Relaxed structures: Pnma CsPbBr3(010) on C2/c Ba2ZnO3(001)

2 cells of CsPbBr3(010) on 4 of Ba2ZnO3(001), with [10-1] along [010]; the film is strained by +2.4% and −4.0% in the plane and +0.5% along its normal. The learned potential PET-MAD placed the film on the substrate, for up to three pairs of terminations. DFT then relaxed up to 6 Å on each side of the interface, with the rest of the substrate held and the rest of the film rigid, and the same atoms of each slab alone.

The interface (48 Ba, 48 Br, 16 Cs, 72 O, 16 Pb and 24 Zn atoms), relaxed in r2SCAN+rVV10:
224
Lattice="0 11.3282 0 -11.6056 0 0 0 0 56" pbc="T T F"
O -10.901 4.355 7.577
O -5.098 4.355 7.577
O -7.999 10.02 7.577
O -2.196 10.02 7.577
Ba -8.427 4.28 7.893
Ba -2.624 4.28 7.893
Ba -11.329 9.944 7.893
Ba -5.526 9.944 7.893
O -8.69 1.947 8.741
O -2.887 1.947 8.741
O -11.592 7.611 8.741
O -5.789 7.611 8.741
Zn -8.353 0.021 8.91
Zn -2.55 0.021 8.91
Zn -11.254 5.685 8.91
Zn -5.451 5.685 8.91
Ba -11.277 2.322 8.952
Ba -5.474 2.322 8.952
Ba -8.376 7.986 8.952
Ba -2.573 7.986 8.952
O -9.6 5.615 10.036
O -3.797 5.615 10.036
O -6.698 11.279 10.036
O -0.895 11.279 10.036
O -6.741 4.572 10.07
O -0.938 4.572 10.07
O -9.642 10.236 10.07
O -3.84 10.236 10.07
Zn -8.001 5.649 11.155
Zn -2.198 5.649 11.155
Zn -10.902 11.313 11.155
Zn -5.099 11.313 11.155
Ba -8.02 2.306 11.34
Ba -2.217 2.306 11.34
Ba -10.921 7.97 11.34
Ba -5.118 7.97 11.34
O -10.65 1.919 11.552
O -4.847 1.919 11.552
O -7.749 7.583 11.552
O -1.946 7.583 11.552
Ba -10.914 4.479 12.262
Ba -5.111 4.479 12.262
Ba -8.013 10.143 12.262
Ba -2.21 10.143 12.262
O -8.167 4.546 12.797
O -2.364 4.546 12.797
O -11.068 10.21 12.797
O -5.266 10.21 12.797
O -7.858 1.118 13.659
O -2.055 1.118 13.659
O -10.759 6.782 13.659
O -4.957 6.782 13.659
Ba -10.905 1.177 14.171
Ba -5.103 1.177 14.171
Ba -8.004 6.841 14.171
Ba -2.201 6.841 14.171
O -11.204 3.725 14.894
O -5.401 3.725 14.894
O -8.303 9.389 14.894
O -2.5 9.389 14.894
Ba -8.001 3.339 15.142
Ba -2.198 3.339 15.142
Ba -10.902 9.003 15.142
Ba -5.099 9.003 15.142
Zn -10.913 5.641 15.274
Zn -5.11 5.641 15.274
Zn -8.012 11.305 15.274
Zn -2.209 11.305 15.274
O -9.273 1.077 16.361
O -3.471 1.077 16.361
O -9.273 5.631 16.361
O -3.471 5.631 16.361
O -6.372 6.741 16.361
O -0.569 6.741 16.361
O -6.372 11.295 16.361
O -0.569 11.295 16.361
Zn -7.634 5.641 17.448
Zn -1.831 5.641 17.448
Zn -10.535 11.305 17.448
Zn -4.733 11.305 17.448
Ba -10.546 3.339 17.581
Ba -4.743 3.339 17.581
Ba -7.645 9.003 17.581
Ba -1.842 9.003 17.581
O -7.343 3.725 17.828
O -1.54 3.725 17.828
O -10.244 9.389 17.828
O -4.442 9.389 17.828
Ba -7.642 1.177 18.551
Ba -1.839 1.177 18.551
Ba -10.543 6.841 18.551
Ba -4.74 6.841 18.551
O -10.689 1.118 19.064
O -4.886 1.118 19.064
O -7.787 6.782 19.064
O -1.985 6.782 19.064
O -10.38 4.546 19.925
O -4.577 4.546 19.925
O -7.478 10.21 19.925
O -1.676 10.21 19.925
Ba -7.651 4.493 20.456
Ba -1.862 4.494 20.467
Ba -10.557 10.155 20.453
Ba -4.742 10.158 20.462
O -7.873 1.933 21.138
O -10.77 7.599 21.144
O -4.982 7.583 21.136
O -2.054 1.912 21.169
Ba -10.577 2.325 21.347
Ba -4.747 2.333 21.347
Ba -7.651 7.991 21.339
Ba -1.834 8.001 21.378
Zn -7.659 0.011 21.556
Zn -10.568 5.675 21.553
Zn -4.758 5.66 21.583
Zn -1.848 11.309 21.596
O -0.261 4.609 22.631
O -8.954 10.249 22.617
O -6.046 4.592 22.677
O -8.972 5.638 22.703
O -3.144 10.255 22.674
O -6.077 11.299 22.726
O -3.202 5.654 22.78
O -0.308 11.257 22.816
Zn -10.184 0.099 23.744
Zn -7.283 5.783 23.747
Zn -4.369 0.125 23.761
O -9.802 1.988 23.792
O -4.101 2.041 23.798
Ba -7.281 2.348 23.77
Ba -1.539 2.256 23.836
Zn -1.501 5.787 23.779
O -6.949 7.676 23.825
O -1.08 7.676 23.829
Ba -10.18 7.984 23.79
Ba -4.4 7.99 23.769
Ba -10.229 4.287 24.706
Ba -7.297 9.976 24.74
Ba -4.429 4.261 24.93
Ba -1.459 9.867 25.014
O -1.654 4.489 25.24
O -4.538 10.179 25.242
O -7.493 4.604 25.3
O -10.272 10.215 25.285
Br -3.176 7.314 26.747
Br -6.821 1.17 26.867
Br -2.75 1.519 26.87
Br -10.715 6.665 26.916
Br -10.706 2.427 27.286
Pb -1.535 4.905 27.389
Pb -7.708 5.221 27.42
Pb -4.546 10.598 27.382
Pb -9.85 10.863 27.377
Br -7.155 8.221 27.515
Br -5.043 4.453 28.164
Br -0.757 10.033 28.278
Br -8.904 4.582 30.483
Br -8.673 10.858 30.491
Br -2.294 5.413 30.612
Br -3.637 10.461 30.617
Cs -11.468 1.851 30.738
Cs -5.947 1.897 30.69
Cs -5.423 7.322 30.699
Cs -11.016 7.605 30.69
Br -2.307 2.201 33.069
Br -5.902 4.389 33.126
Br -8.11 7.865 33.069
Br -0.099 10.053 33.126
Pb -8.803 5.029 33.505
Pb -3 5.031 33.505
Pb -8.803 10.696 33.505
Pb -3 10.693 33.505
Br -5.898 0.014 33.884
Br -9.507 2.191 33.931
Br -0.095 5.678 33.884
Br -3.705 7.855 33.931
Cs -6.376 2.473 36.459
Cs -0.375 2.657 36.458
Br -3.372 4.649 36.46
Br -8.466 5.447 36.459
Cs -0.573 8.137 36.459
Cs -6.178 8.322 36.458
Br -9.175 10.313 36.46
Br -2.663 11.111 36.459
Br -5.896 0.012 39.035
Br -9.502 2.193 38.981
Br -0.093 5.676 39.035
Br -3.699 7.857 38.981
Pb -8.801 5.029 39.415
Pb -2.997 5.032 39.415
Pb -8.8 10.697 39.415
Pb -2.998 10.693 39.415
Br -2.306 2.202 39.844
Br -5.9 4.39 39.795
Br -8.109 7.866 39.844
Br -0.097 10.054 39.795
Cs -11.431 1.738 42.367
Cs -5.427 1.926 42.368
Br -9.142 4.617 42.369
Br -2.623 5.415 42.369
Cs -5.628 7.402 42.367
Cs -11.23 7.59 42.368
Br -3.339 10.281 42.369
Br -8.426 11.079 42.369
Br -2.284 2.191 44.93
Br -8.087 7.855 44.93
Br -5.925 4.357 45.002
Br -0.122 10.022 45.002
Pb -8.832 5.039 45.417
Pb -3.037 5.016 45.409
Pb -8.84 10.68 45.409
Pb -3.029 10.703 45.417
Br -5.928 0.003 45.695
Br -9.525 2.19 45.748
Br -0.126 5.668 45.695
Br -3.722 7.854 45.748
Cs -6.237 2.533 48.111
Cs -0.487 2.477 48.095
Cs -6.29 8.141 48.095
Cs -0.435 8.197 48.111
Br -3.293 4.781 48.345
Br -9.096 10.445 48.345
Br -8.634 5.306 48.352
Br -2.831 10.97 48.352

The strained slab of Pnma CsPbBr3(010) alone (48 Br, 16 Cs and 16 Pb atoms), relaxed in r2SCAN+rVV10:
80
Lattice="0 11.3282 0 -11.6056 0 0 0 0 34.56" pbc="T T F"
Br -9.591 2.113 6.766
Br -3.792 7.778 6.767
Br -5.832 0.006 6.897
Br -0.028 5.669 6.894
Pb -8.778 4.907 7.098
Pb -2.901 5.009 7.1
Pb -2.977 10.571 7.093
Pb -8.705 10.672 7.098
Br -5.839 4.516 7.628
Br -0.037 10.178 7.619
Br -2.516 2.122 7.724
Br -8.319 7.787 7.733
Br -9.09 4.533 9.931
Br -2.585 5.408 9.93
Br -3.275 10.201 9.931
Br -8.388 11.079 9.932
Cs -11.442 1.755 9.964
Cs -5.427 1.921 9.995
Cs -5.634 7.423 9.967
Cs -11.238 7.586 9.992
Br -2.313 2.191 12.511
Br -8.116 7.855 12.511
Br -5.908 4.379 12.568
Br -0.105 10.043 12.568
Pb -8.808 5.019 12.947
Pb -3.006 5.022 12.947
Pb -8.808 10.686 12.947
Pb -3.006 10.683 12.947
Br -5.903 0.004 13.326
Br -0.1 5.668 13.326
Br -9.513 2.181 13.373
Br -3.71 7.845 13.373
Cs -6.381 2.463 15.901
Cs -0.381 2.648 15.9
Br -3.377 4.639 15.902
Br -8.471 5.437 15.901
Cs -0.578 8.128 15.901
Cs -6.183 8.312 15.9
Br -9.18 10.303 15.902
Br -2.668 11.101 15.901
Br -9.507 2.184 18.423
Br -3.704 7.848 18.423
Br -5.902 0.002 18.477
Br -0.099 5.666 18.477
Pb -8.806 5.019 18.858
Pb -3.002 5.023 18.857
Pb -8.805 10.687 18.857
Pb -3.004 10.683 18.858
Br -5.905 4.38 19.237
Br -0.102 10.044 19.237
Br -2.312 2.192 19.286
Br -8.114 7.856 19.286
Cs -11.436 1.729 21.81
Cs -5.433 1.916 21.81
Br -9.148 4.607 21.811
Br -2.629 5.405 21.811
Cs -5.633 7.393 21.81
Cs -11.235 7.58 21.81
Br -3.345 10.271 21.811
Br -8.431 11.069 21.811
Br -2.289 2.181 24.372
Br -5.93 4.348 24.444
Br -8.092 7.845 24.372
Br -0.127 10.012 24.444
Pb -8.837 5.029 24.859
Pb -3.042 5.007 24.851
Pb -8.845 10.671 24.851
Pb -3.034 10.693 24.859
Br -0.131 5.658 25.137
Br -5.934 11.322 25.137
Br -9.53 2.18 25.19
Br -3.727 7.844 25.19
Cs -0.493 2.467 27.537
Cs -6.295 8.131 27.537
Cs -6.243 2.523 27.554
Cs -0.44 8.188 27.554
Br -3.299 4.771 27.788
Br -8.64 5.296 27.794
Br -9.102 10.435 27.788
Br -2.837 10.96 27.794

The interface (48 Ba, 48 Br, 16 Cs, 72 O, 16 Pb and 24 Zn atoms), relaxed in r2SCAN+rVV10:
224
Lattice="0 11.3282 0 -11.6056 0 0 0 0 53.76" pbc="T T F"
O -10.901 4.355 6.507
O -5.098 4.355 6.507
O -7.999 10.02 6.507
O -2.196 10.02 6.507
Ba -8.427 4.28 6.822
Ba -2.624 4.28 6.822
Ba -11.329 9.944 6.822
Ba -5.526 9.944 6.822
O -8.69 1.947 7.67
O -2.887 1.947 7.67
O -11.592 7.611 7.67
O -5.789 7.611 7.67
Zn -8.353 0.021 7.84
Zn -2.55 0.021 7.84
Zn -11.254 5.685 7.84
Zn -5.451 5.685 7.84
Ba -11.277 2.322 7.881
Ba -5.474 2.322 7.881
Ba -8.376 7.986 7.881
Ba -2.573 7.986 7.881
O -6.741 4.572 8.999
O -0.938 4.572 8.999
O -9.6 5.615 8.966
O -3.797 5.615 8.966
O -9.642 10.236 8.999
O -3.84 10.236 8.999
O -6.698 11.279 8.966
O -0.895 11.279 8.966
Zn -8.001 5.649 10.084
Zn -2.198 5.649 10.084
Zn -10.902 11.313 10.084
Zn -5.099 11.313 10.084
Ba -8.02 2.306 10.269
Ba -2.217 2.306 10.269
Ba -10.921 7.97 10.269
Ba -5.118 7.97 10.269
O -10.65 1.919 10.482
O -4.847 1.919 10.482
O -7.749 7.583 10.482
O -1.946 7.583 10.482
Ba -10.914 4.479 11.191
Ba -5.111 4.479 11.191
Ba -8.013 10.143 11.191
Ba -2.21 10.143 11.191
O -8.167 4.546 11.726
O -2.364 4.546 11.726
O -11.068 10.21 11.726
O -5.266 10.21 11.726
O -7.858 1.118 12.588
O -2.055 1.118 12.588
O -10.759 6.782 12.588
O -4.957 6.782 12.588
Ba -10.905 1.177 13.1
Ba -5.103 1.177 13.1
Ba -8.004 6.841 13.1
Ba -2.201 6.841 13.1
O -11.204 3.725 13.823
O -5.401 3.725 13.823
O -8.303 9.389 13.823
O -2.5 9.389 13.823
Ba -8.001 3.339 14.071
Ba -2.198 3.339 14.071
Ba -10.902 9.003 14.071
Ba -5.099 9.003 14.071
Zn -10.913 5.641 14.204
Zn -5.11 5.641 14.204
Zn -8.012 11.305 14.204
Zn -2.209 11.305 14.204
O -9.273 1.077 15.29
O -3.471 1.077 15.29
O -9.273 5.631 15.29
O -3.471 5.631 15.29
O -6.372 6.741 15.29
O -0.569 6.741 15.29
O -6.372 11.295 15.29
O -0.569 11.295 15.29
Zn -7.634 5.641 16.377
Zn -1.831 5.641 16.377
Zn -10.535 11.305 16.377
Zn -4.733 11.305 16.377
Ba -10.546 3.339 16.51
Ba -4.743 3.339 16.51
Ba -7.645 9.003 16.51
Ba -1.842 9.003 16.51
O -7.343 3.725 16.758
O -1.54 3.725 16.758
O -10.244 9.389 16.758
O -4.442 9.389 16.758
Ba -7.642 1.177 17.481
Ba -1.839 1.177 17.481
Ba -10.543 6.841 17.481
Ba -4.74 6.841 17.481
O -10.689 1.118 17.993
O -4.886 1.118 17.993
O -7.787 6.782 17.993
O -1.985 6.782 17.993
O -10.38 4.546 18.855
O -4.577 4.546 18.855
O -7.478 10.21 18.855
O -1.676 10.21 18.855
Ba -7.65 4.499 19.392
Ba -1.843 4.497 19.394
Ba -10.517 10.152 19.387
Ba -4.713 10.153 19.391
O -7.879 1.936 20.105
O -2.066 1.935 20.097
O -10.804 7.602 20.092
O -4.996 7.603 20.093
Ba -10.54 2.312 20.315
Ba -4.735 2.313 20.301
Ba -7.626 7.982 20.303
Ba -1.824 7.98 20.304
Zn -7.621 0.009 20.484
Zn -1.815 0.01 20.484
Zn -10.568 5.669 20.483
Zn -4.762 5.67 20.484
O -6.029 4.603 21.599
O -0.219 4.598 21.601
O -8.972 5.648 21.601
O -3.163 5.642 21.6
O -8.865 10.244 21.571
O -3.059 10.251 21.577
O -6.021 11.277 21.628
O -0.208 11.286 21.627
Zn -10.125 0.053 22.719
Zn -4.334 0.06 22.723
Ba -7.304 2.346 22.731
Ba -1.51 2.333 22.741
Zn -7.342 5.738 22.743
Zn -1.534 5.734 22.747
Ba -10.164 7.942 22.73
Ba -4.349 7.95 22.729
O -4.04 1.986 22.826
O -9.837 1.979 22.879
O -6.977 7.657 22.859
O -1.174 7.653 22.866
Ba -10.261 4.304 23.738
Ba -4.45 4.291 23.719
Ba -7.152 9.978 23.671
Ba -1.34 10.002 23.669
O -7.737 4.428 24.092
O -1.902 4.422 24.101
O -10.336 10.059 24.1
O -4.57 10.064 24.094
Br -0.792 1.328 26.149
Br -5.84 1.891 26.123
Br -5.048 6.952 26.111
Br -10.764 6.928 26.182
Cs -3.7 10.426 26.676
Cs -9.568 10.533 26.67
Cs -2.327 4.681 26.835
Cs -7.8 4.842 26.836
Br -6.582 10.045 28.752
Br -8.661 2.106 29.02
Br -2.566 7.876 29.039
Pb -5.83 1.558 29.147
Pb -0.014 1.532 29.242
Pb -11.23 7.229 29.218
Pb -5.433 7.317 29.192
Br -0.077 4.399 29.388
Br -5.106 4.421 29.599
Br -2.851 1.145 29.741
Br -8.386 6.843 29.805
Br -10.99 10.083 29.935
Br -6.011 1.205 32.172
Br -11.105 2.002 32.173
Cs -2.496 3.994 32.171
Cs -8.101 4.178 32.171
Br -0.208 6.869 32.172
Br -5.302 7.667 32.173
Cs -8.299 9.658 32.171
Cs -2.298 9.842 32.171
Br -2.778 0.975 34.748
Br -4.975 4.458 34.694
Br -8.581 6.639 34.748
Br -10.778 10.122 34.694
Pb -11.48 1.619 35.127
Pb -5.676 1.622 35.128
Pb -11.478 7.286 35.128
Pb -5.677 7.283 35.127
Br -8.577 2.261 35.508
Br -2.774 7.925 35.508
Br -0.565 4.449 35.557
Br -6.368 10.113 35.557
Br -0.248 1.236 38.082
Br -5.334 2.034 38.082
Cs -9.05 4.725 38.081
Cs -3.046 4.913 38.08
Br -6.051 6.9 38.082
Br -11.137 7.699 38.082
Cs -3.247 10.389 38.081
Cs -8.849 10.577 38.08
Br -0.564 4.45 40.601
Br -6.366 10.114 40.601
Br -8.574 2.262 40.658
Br -2.772 7.927 40.658
Pb -11.476 1.62 41.037
Pb -5.674 1.623 41.037
Pb -11.476 7.287 41.037
Pb -5.674 7.284 41.037
Br -2.776 0.973 41.416
Br -8.579 6.638 41.416
Br -4.969 4.46 41.463
Br -10.772 10.124 41.463
Br -5.939 1.137 44.04
Br -11.06 2.006 44.041
Cs -2.499 4.02 44.016
Cs -8.1 4.18 43.99
Br -0.136 6.801 44.04
Br -5.257 7.67 44.041
Cs -8.302 9.684 44.016
Cs -2.297 9.844 43.99
Br -5.176 4.394 46.261
Br -10.978 10.058 46.261
Br -2.696 1.102 46.365
Br -8.499 6.766 46.365
Pb -5.642 1.512 46.877
Pb -11.369 1.614 46.882
Pb -11.445 7.176 46.877
Pb -5.566 7.278 46.882
Br -8.5 2.275 47.088
Br -2.697 7.939 47.088
Br -0.638 4.389 47.206
Br -6.441 10.054 47.206

The strained slab of Pnma CsPbBr3(010) alone (48 Br, 16 Cs and 16 Pb atoms), relaxed in r2SCAN+rVV10:
80
Lattice="0 11.3282 0 -11.6056 0 0 0 0 34.56" pbc="T T F"
Br -0.319 1.33 6.811
Br -5.573 1.99 6.786
Br -5.711 7.103 6.768
Br -11.128 7.371 6.79
Cs -3.022 4.624 7.09
Cs -8.502 4.773 7.064
Cs -9.073 10.385 7.091
Cs -3.285 10.421 7.064
Br -6.407 10.136 9.358
Br -8.657 2.222 9.469
Br -2.705 7.929 9.477
Br -0.601 4.426 9.558
Pb -11.567 1.591 9.748
Pb -5.754 1.648 9.745
Pb -11.425 7.245 9.734
Pb -5.606 7.327 9.741
Br -2.855 0.973 10.129
Br -8.506 6.659 10.12
Br -4.998 4.469 10.17
Br -10.807 10.089 10.224
Br -6.01 1.212 12.762
Br -11.104 2.009 12.763
Cs -2.495 4.001 12.761
Cs -8.1 4.185 12.762
Br -0.208 6.876 12.762
Br -5.301 7.673 12.763
Cs -8.298 9.665 12.761
Cs -2.297 9.849 12.762
Br -2.777 0.982 15.338
Br -4.974 4.465 15.284
Br -8.58 6.646 15.338
Br -10.777 10.129 15.284
Pb -11.479 1.626 15.718
Pb -5.675 1.629 15.718
Pb -11.478 7.293 15.718
Pb -5.676 7.29 15.718
Br -8.576 2.268 16.098
Br -0.564 4.456 16.147
Br -2.773 7.932 16.098
Br -6.367 10.12 16.147
Br -0.247 1.243 18.672
Br -5.334 2.041 18.672
Cs -9.049 4.732 18.671
Cs -3.045 4.92 18.67
Br -6.05 6.907 18.672
Br -11.137 7.705 18.672
Cs -3.246 10.396 18.671
Cs -8.848 10.584 18.67
Br -8.574 2.269 21.248
Br -0.563 4.457 21.191
Br -2.771 7.934 21.248
Br -6.366 10.121 21.191
Pb -11.476 1.627 21.628
Pb -5.673 1.629 21.627
Pb -11.476 7.294 21.627
Pb -5.673 7.291 21.628
Br -2.775 0.98 22.006
Br -8.578 6.644 22.006
Br -4.968 4.467 22.053
Br -10.771 10.131 22.053
Br -5.938 1.144 24.63
Br -11.059 2.013 24.631
Cs -2.499 4.027 24.606
Cs -8.099 4.187 24.58
Br -0.135 6.808 24.63
Br -5.256 7.677 24.631
Cs -8.302 9.691 24.606
Cs -2.297 9.851 24.58
Br -5.175 4.401 26.851
Br -10.978 10.065 26.851
Br -2.695 1.109 26.955
Br -8.498 6.773 26.955
Pb -5.642 1.519 27.468
Pb -11.369 1.621 27.472
Pb -11.444 7.183 27.468
Pb -5.566 7.285 27.472
Br -8.499 2.282 27.678
Br -2.697 7.946 27.678
Br -0.637 4.396 27.796
Br -6.44 10.06 27.796
